Relaxed structures from a DFT study of a free-standing (100) film of 7 cation layers cut from polar orthorhombic (Pca21) Hf0.5Zr0.5O2; polar axis c, Hf and Zr in alternate planes, bare

They can include metastable forms, forms that only their symmetry keeps from distorting, and reference structures, such as a clean host or a free molecule. Many lattices were held, and may come from another functional. Learned potentials proposed many of the starting structures, and made any amorphous part.

A film (7 Hf, 28 O and 7 Zr atoms), relaxed in r2SCAN+rVV10:
42
Lattice="5.0387 0 0 0 5.0614 0 0 0 31.9" pbc="T T F"
O 2.504 2.42 6.991
O 0.009 0.077 7.158
Zr 1.305 3.726 7.89
Hf 3.746 1.252 8.111
O 4.846 2.799 8.774
O 2.424 4.99 9.035
O 2.437 2.452 9.592
O 4.814 0.355 9.885
Zr 3.748 3.732 10.519
Hf 1.348 1.208 10.813
O 0.333 2.925 11.402
O 2.692 4.998 11.811
O 2.702 2.454 12.17
O 0.314 0.426 12.556
Zr 1.346 3.715 13.157
Hf 3.711 1.185 13.468
O 4.72 2.951 14.024
O 2.364 4.988 14.497
O 2.362 2.44 14.779
O 4.745 0.435 15.203
Zr 3.729 3.704 15.79
Hf 1.367 1.166 16.107
O 0.36 2.943 16.654
O 2.72 4.976 17.136
O 2.713 2.424 17.422
O 0.332 0.41 17.831
Zr 1.349 3.696 18.431
Hf 3.716 1.146 18.74
O 4.747 2.898 19.305
O 2.377 4.957 19.744
O 2.396 2.401 20.11
O 4.782 0.346 20.447
Zr 3.764 3.684 21.09
Hf 1.358 1.127 21.372
O 0.271 2.772 21.995
O 2.679 4.943 22.318
O 2.642 2.38 22.872
O 0.244 0.176 23.075
Zr 1.329 3.699 23.827
Hf 3.768 1.098 23.939
O 5.027 2.506 24.715
O 2.587 4.905 24.909
